Relaxed structures: amorphous As19Se63.2Te17.8

A learned potential made each cell by melting and quenching, and set its density. DFT then relaxed only the atoms.

A cell of the glass (As16Se51Te14), relaxed in r2SCAN-D3:
81
Lattice="13.7201 0 0 0 13.7201 0 0 0 13.7201" pbc="T T T"
As 4.032 12.779 0.057
Se 10.933 4.404 0.352
Se 2.695 5.894 0.427
Se 7.699 9.26 0.361
Se 2.547 11.187 1.065
Se 3.363 1.086 1.197
Se 13.582 2.007 1.286
Se 12.666 11.889 1.268
As 9.835 2.595 1.525
Se 5.312 6.833 1.747
Se 5.502 11.774 1.759
As 7.201 5.365 2.015
Se 9.435 12.573 2.045
Se 5.855 3.412 2.39
Se 0.892 8.828 2.443
Te 13.433 6.55 2.637
Te 7.174 13.487 2.638
As 11.78 1.668 2.832
Se 10.862 9.134 2.764
As 12.894 10.382 3.172
Se 4.289 6.453 3.831
Se 9.676 10.881 3.772
Se 10.184 5.535 3.922
Se 12.662 3.545 4.069
Se 2.444 3.303 4.158
Se 0.668 13.595 4.309
As 4.718 4.082 4.41
Te 7.813 6.362 4.358
As 2.782 0.927 4.625
Se 9.325 2.156 4.955
Te 4.487 11.004 5.341
As 10.822 3.934 5.606
As 2.26 7.927 6.022
Se 10.077 8.673 6.217
Te 1.964 10.547 6.239
Te 10.312 0.178 6.303
Te 12.991 0.657 6.511
Te 6.174 0.678 6.715
Se 0.087 7.242 6.709
Se 8.082 9.737 6.849
Se 11.751 10.23 6.789
Se 2.449 0.647 7.018
As 5.746 7.131 7.048
Se 5.744 11.999 7.355
Se 4.238 1.836 7.949
Se 3.504 6.978 7.919
Se 6.316 4.93 7.964
As 13.099 8.936 8.337
As 8.635 5.428 8.361
Se 9.152 3.063 8.537
Se 0.299 4.209 8.48
Se 6.974 8.602 8.592
Se 12.93 2.325 9.336
Se 11.255 7.717 9.29
Se 3.109 9.669 9.646
Se 8.904 12.851 9.866
Te 0.861 12.737 9.983
Se 9.763 10.73 10.075
Se 3.255 11.966 10.144
Se 10.808 3.028 10.205
Te 1.182 5.702 10.361
Se 3.497 4.549 10.612
Se 8.49 6.142 10.699
Te 6.13 2.823 10.784
Se 6.697 12.81 10.782
Se 12.287 7.404 11.428
Se 5.372 7.482 11.658
Te 2.963 8.328 11.836
Te 8.353 4.011 12.032
Se 6.609 9.463 12.022
Se 10.887 10.951 12.216
Se 6.593 0.811 12.344
Se 0.505 13.338 12.42
Se 2.687 2.209 12.951
As 4.021 4.21 12.955
As 12.29 2.633 13.099
As 11.412 8.857 13.183
Se 10.392 1.126 13.413
As 0.553 11.116 13.387
Se 9.311 7.648 13.599
Te 0.157 5.765 13.715

A cell of the glass (As14Se49Te14), relaxed in r2SCAN-D3:
77
Lattice="13.5101 0 0 0 13.5101 0 0 0 13.5101" pbc="T T T"
Se 2.728 4.43 0.339
Se 10.865 6.985 0.501
Se 1.683 11.435 0.704
Se 8.888 0.886 0.898
Se 4.998 4.822 0.955
Te 2.133 2.125 1.212
Se 11.287 10.486 1.436
Se 11.706 2.773 1.513
Se 2.298 9.331 1.552
As 11.921 12.816 1.615
Te 4.795 13.201 1.692
Se 7.872 10.675 1.826
As 0.424 7.853 1.938
As 4.744 6.96 2.08
Se 5.623 10.921 2.443
Se 11.149 5.83 2.497
Se 0.665 12.624 2.48
As 9.867 1.882 2.846
Se 6.979 7.092 2.947
Se 12.449 9.389 3.129
Se 6.037 1.275 3.287
As 7.592 4.779 3.411
Se 3.204 6.19 3.802
Se 11.077 13.496 3.782
As 4.414 2.971 3.889
As 10.146 7.367 4.092
Se 2.429 8.226 4.734
Te 0.844 2.492 4.813
Se 3.095 12.033 5.006
Se 9.187 5.354 5.123
Se 6.113 4.104 5.18
Se 8.782 10.625 5.199
Se 0.127 4.842 5.462
Se 3.145 2.232 5.835
Te 11.188 10.499 6.121
Te 11.597 7.76 6.26
Te 5.183 11.781 6.305
Te 7.506 8.936 6.631
Se 6.053 0.687 6.692
Te 1.045 12.095 6.74
Se 2.417 7.606 7
Te 9.85 2.197 7.232
Se 9.872 13.195 7.446
As 0.55 4.685 7.882
Se 3.97 9.074 7.981
Se 4.649 4.71 8.293
Se 0.171 2.386 8.433
Te 8.656 5.976 8.567
Se 6.05 6.527 8.655
Se 7.781 2.73 8.762
Se 2.429 12.594 8.76
As 6.897 0.391 8.915
Se 12.02 5.44 8.966
Te 7.867 10.024 9.099
As 11.414 13.37 9.339
As 2.422 10.273 9.44
Se 12.332 11.178 9.41
As 11.996 3.227 10.017
Se 5.058 1.152 10.306
Se 3.592 4.319 10.356
Se 2.125 6.171 10.409
Te 9.316 7.858 10.362
Se 3.984 10.741 11.24
As 7.265 3.539 11.285
Se 9.899 13.297 11.268
Se 13.337 11.353 11.591
Se 4.702 8.57 11.725
Te 13.431 0.559 11.925
Se 9.896 11.036 12.037
Se 13.126 3.491 12.078
Se 6.478 1.458 12.192
Se 2.738 7.404 12.302
Se 2.424 0.815 12.514
Se 9.125 4.212 12.492
Te 7.568 10.419 12.762
As 10.529 2.183 13.04
Se 13.026 7.679 13.248

A cell of the glass (As16Se52Te15), relaxed in r2SCAN-D3:
83
Lattice="13.842 0 0 0 13.842 0 0 0 13.842" pbc="T T T"
Te 6.039 9.95 0.309
Se 8.05 0.346 0.43
Se 10.957 6.607 0.42
Se 1.487 7.983 0.604
Se 10.171 10.199 0.945
Se 9.852 4.668 0.985
As 10.169 13.563 1.492
As 2.124 12.191 1.57
Se 6.169 8.025 1.977
Se 4.176 3.49 2.219
Se 4.056 13.512 2.18
Te 3.803 7.242 2.352
Te 6.938 11.709 2.371
Se 10.882 1.717 2.718
Te 0.179 13.572 2.7
Se 6.908 4.946 2.908
Se 9.037 10.363 2.979
Se 2.336 2.341 3.176
Se 9.205 5.068 3.238
Te 6.299 2.469 3.463
Se 2.724 9.267 3.531
Te 12.615 4.787 3.79
As 9.146 2.006 4.343
Se 4.379 12.883 4.44
As 13.396 7.213 4.483
Te 13.342 11.597 4.555
Se 8.538 13.521 4.788
Se 11.545 8.683 4.936
Se 7.663 8.243 5.135
Te 1.877 3.506 5.37
Se 12.553 3.129 5.714
Te 3.882 9.223 5.794
As 2.829 6.8 5.941
As 2.533 13.64 5.885
As 6.269 6.492 5.962
Te 12.02 13.289 6.202
Se 10.322 2.7 6.382
Se 8.05 5.006 6.565
Se 0.523 6.989 6.661
Te 9.733 8.214 6.677
Se 3.23 1.892 6.844
Te 6.376 3.085 6.779
Se 7.927 13.751 7.081
Se 3.933 12.621 7.551
Se 13.781 0.349 7.84
Se 9.034 11.83 7.816
Se 5.544 7.404 8.138
Se 3.514 6.191 8.175
Se 1.224 10.178 8.268
Se 7.236 10.357 8.374
Se 12.092 8.227 8.858
As 2.328 12.062 9.301
Se 6.763 3.196 9.445
Se 13.391 4.568 9.678
Se 11.078 4.939 9.714
Se 11.792 11.584 9.741
As 8.588 7.295 9.905
Se 11.081 1.158 9.976
As 13.452 9.874 10.065
As 13.022 13.593 10.096
As 5.153 1.67 10.289
Se 4.059 10.702 10.349
Se 6.604 13.563 10.293
As 11 7.127 10.722
Te 8.053 9.739 10.691
Se 1.865 2.43 10.934
As 13.596 3.34 11.721
Se 5.183 12.296 11.662
As 9.893 0.083 11.789
Se 7.572 6.204 11.836
Te 5.426 7.619 11.88
Se 1.237 11.209 12.245
As 1.939 6.625 12.463
Se 5.423 2.169 12.647
Se 8.752 1.984 12.655
Se 4.059 5.516 12.818
Se 13.237 8.45 13.238
Te 2.949 2.623 13.305
Se 1.917 13.275 13.26
Se 0.422 4.966 13.389
Se 11.664 0.134 13.51
Se 13.067 10.753 13.483
Se 9.263 8.279 13.776

A cell of the glass (As16Se51Te14), relaxed in r2SCAN-D3:
81
Lattice="13.7201 0 0 0 13.7201 0 0 0 13.7201" pbc="T T T"
Te 11.796 12.652 0.095
Se 5.564 12.483 0.275
Se 6.925 6.461 0.408
Se 4.009 3.856 0.47
Se 5.754 2.238 0.922
As 9.269 6.292 0.916
As 2.244 8.603 1.105
Se 1.186 12.811 1.165
Se 11.973 1.664 1.628
Se 0.153 9.503 1.847
Te 2.38 2.634 1.956
As 9.054 11.464 2.099
Se 8.976 4.23 2.247
Se 1.814 6.484 2.193
Se 11.386 11.877 2.535
Se 9.439 8.014 2.576
Se 3.923 9.555 2.552
Se 6.076 6.436 2.654
As 5.951 12.191 2.681
Se 12.66 3.67 2.787
Se 7.923 13.554 2.796
As 13.361 7.316 2.861
Se 0.763 13.541 3.376
As 7.304 8.218 3.705
Se 4.525 0.057 3.78
Se 10.625 4.406 3.819
As 2.688 12.295 4.321
Se 3.701 4.564 4.5
Te 3.662 8.509 4.881
Se 10.473 0.512 5.004
Te 5.976 3.453 5.03
Se 0.335 7.471 5.128
Se 12.75 11.058 5.459
Te 2.256 2.678 5.571
Se 7.578 6.888 5.72
Se 4.897 10.382 6.05
Te 13.497 3.638 6.152
Te 11.734 7.461 6.199
Se 8.477 10.512 6.217
Te 12.608 13.5 6.26
Se 8.903 1.416 6.467
Se 2.184 13.114 6.555
Se 9.775 3.619 6.776
As 8.838 8.303 7.201
As 11.952 9.821 7.361
Se 5.717 2.832 7.454
As 3.597 11.582 7.766
Se 5.4 13.167 7.943
Se 3.475 5.665 8.015
Se 8.887 11.772 8.137
Se 0.506 9.852 8.194
As 5.833 5.074 8.387
Se 0.041 4.593 8.522
Se 7.413 8.254 9.138
Te 9.11 4.403 9.169
As 6.721 11.615 9.223
Te 0.197 2.084 9.496
Se 2.761 2.191 9.55
Se 0.599 8.178 9.819
Se 10.851 2.5 9.86
Se 11.037 7.809 9.922
As 2.888 4.592 10.064
Se 0.413 13.171 10.536
Se 5.26 4.482 10.649
Se 6.45 1.414 10.757
As 8.907 8.048 11.077
Te 2.801 12.877 11.065
Se 7.468 12.973 11.057
As 12.617 8.973 11.351
Se 12.537 5.419 11.494
Te 4.451 9.451 11.527
Se 8.418 5.804 11.639
Se 10.699 1.41 11.93
Se 2.444 10.674 12.425
Se 13.685 3.749 12.682
Te 7.475 2.428 12.853
Se 12.951 7.262 12.993
Se 9.431 11.601 13.447
As 11.498 3.132 13.5
Te 6.273 10.055 13.548
Se 1.756 1.086 13.687

A cell of the glass (As14Se49Te14), relaxed in r2SCAN-D3:
77
Lattice="13.5101 0 0 0 13.5101 0 0 0 13.5101" pbc="T T T"
Se 13.078 1.187 0.005
Se 10.327 3.235 0.299
As 3.066 0.586 0.397
As 6.637 0.444 0.584
Se 6.512 5.11 0.657
Se 6.501 7.494 0.695
Te 11.864 12.561 0.726
Se 7.84 11.919 0.909
Se 0.848 5.988 1.048
As 0.692 8.384 1.357
Se 3.078 8.538 1.68
Se 10.539 8.067 1.752
Se 0.473 11.617 1.752
Se 8.796 1.052 1.994
Se 10.919 4.285 2.321
Se 9.439 6.086 2.379
Te 3.566 10.886 2.552
Te 5.081 4.964 2.742
Se 1.844 3.116 2.849
As 1.584 5.527 3.292
Se 13.473 1.93 3.596
As 7.633 2.075 3.776
Se 7.939 9.761 3.847
As 5.892 8.552 3.883
Se 5.808 0.459 3.97
As 0.119 11.848 4.141
Se 12.452 9.705 4.19
Se 6.495 6.118 4.502
Te 12.869 5.459 4.747
Se 2.385 11.152 4.791
Te 4.022 1.82 5.134
Se 9.861 12.675 5.202
Se 9.091 1.354 5.564
Se 10.253 7.89 5.815
Se 3.258 7.907 6.002
Se 5.16 9.281 6.054
Te 8.188 11.003 6.128
Te 13.347 2.268 6.179
Te 4.004 5.41 6.369
As 12.264 8.989 6.458
Se 0.182 6.964 6.603
Se 9.524 4.559 6.674
Te 13.22 13.313 7.396
Se 4.801 1.798 7.567
As 9.803 6.671 7.846
Se 7.473 7.285 7.87
Se 2.125 5.044 8.179
Te 5.086 12.838 8.215
As 9.926 3.265 8.644
Se 2.018 12.927 8.619
Se 7.612 13.393 8.568
As 6.811 5.127 8.788
Se 12.149 4.184 8.851
Se 1.551 10.63 9.051
Se 4.372 7.65 9.258
Se 2.536 3.152 9.663
Se 8.921 9.909 9.755
Se 5.021 9.806 10.018
Te 11.108 11.081 10.06
Se 8.7 4.696 10.249
Se 5.374 5.988 10.583
As 7.915 12.753 10.846
As 12.677 2.982 10.886
Te 5.122 2.436 11.045
Se 10.224 13.364 10.984
As 2.835 10.307 11.08
Se 2.043 8.042 11.177
Se 1.24 4.105 11.387
Se 7.595 1.458 12.02
Te 7.849 8.479 12.066
Se 1.368 0.33 12.244
Se 11.464 4.584 12.218
Se 0.287 8.95 12.543
Te 10.555 8.464 12.77
Se 4.59 12.661 12.814
Se 4.155 2.742 13.323
Se 6.411 10.376 13.286

A cell of the glass (As16Se52Te15), relaxed in r2SCAN-D3:
83
Lattice="13.842 0 0 0 13.842 0 0 0 13.842" pbc="T T T"
As 11.735 4.816 0.08
Se 4.258 8.377 0.191
Se 2.922 3.429 0.39
Se 6.465 13.529 0.492
Se 5.173 6.261 0.597
Se 5.001 2.276 0.742
Se 10.534 13.723 0.714
Se 8.114 10.532 1.009
Se 12.313 9.642 1.113
Se 1.452 6.282 1.448
As 3.462 5.153 2.011
Se 1.706 0.698 2.108
Se 1.973 11.203 2.083
Te 9.519 3.13 2.213
As 8.078 6.888 2.34
As 5.103 9.177 2.308
Se 4.307 11.428 2.305
Se 7.417 4.509 2.562
Se 10.45 6.768 2.772
Te 9.368 11.034 3.108
As 1.4 7.902 3.283
Se 12.831 12.498 3.343
Te 0.939 2.826 3.389
Te 8.721 13.678 3.744
As 1.324 12.86 3.753
Se 3.72 7.979 3.915
Se 4.79 0.57 4.472
Se 10.652 3.242 4.52
Se 7.198 7.528 4.507
Se 12.228 9.165 4.785
As 5.839 5.516 4.951
Te 10.503 5.775 5.119
Te 0.949 6.297 5.329
As 12.191 11.476 5.443
Te 0.131 1.758 5.701
Se 4.033 2.427 5.704
Te 6.904 13.679 5.774
Se 7.359 3.957 5.982
Se 8.079 10.635 6.484
As 13.396 8.13 6.608
Se 1.451 9.632 6.691
As 0.454 11.759 6.827
Se 4.179 11.57 7.043
Se 2.378 1.747 7.149
Se 4.907 6.112 7.112
Te 8.722 8.261 7.158
Se 11.043 4.059 7.599
As 6.185 4.297 8.043
Se 10.506 0.177 8.107
Te 6.037 10.546 8.15
Se 0.333 5.152 8.629
Se 12.961 11.621 8.845
As 12.798 0.155 8.891
Te 9.596 2.383 8.967
Se 4.727 0.154 9.228
Se 8.042 5.414 9.197
Se 11.868 5.539 9.225
Se 10.252 8.702 9.265
Se 1.482 6.939 9.529
Se 6.552 12.784 9.863
As 2.701 12.798 10.051
Se 3.263 3.822 10.328
Se 3.492 10.539 10.356
Te 9.318 10.706 10.384
Se 6.505 6.159 10.874
Se 1.896 2.061 11.117
As 13.366 2.751 11.124
Se 12.58 0.481 11.253
Se 7.164 9.747 11.529
Se 7.694 1.781 11.606
Te 2.516 5.836 11.657
Se 0.591 10.164 11.998
Se 7.737 7.575 12.222
Se 9.937 4.662 12.288
Se 12.598 6.586 12.487
Se 2.688 13.158 12.47
As 5.514 1.029 12.587
As 2.839 10.774 12.704
Se 8.123 3.493 13.228
Te 8.748 12.737 13.309
Te 10.895 8.277 13.381
Se 13.017 11.319 13.428
Se 13.227 2.986 13.514
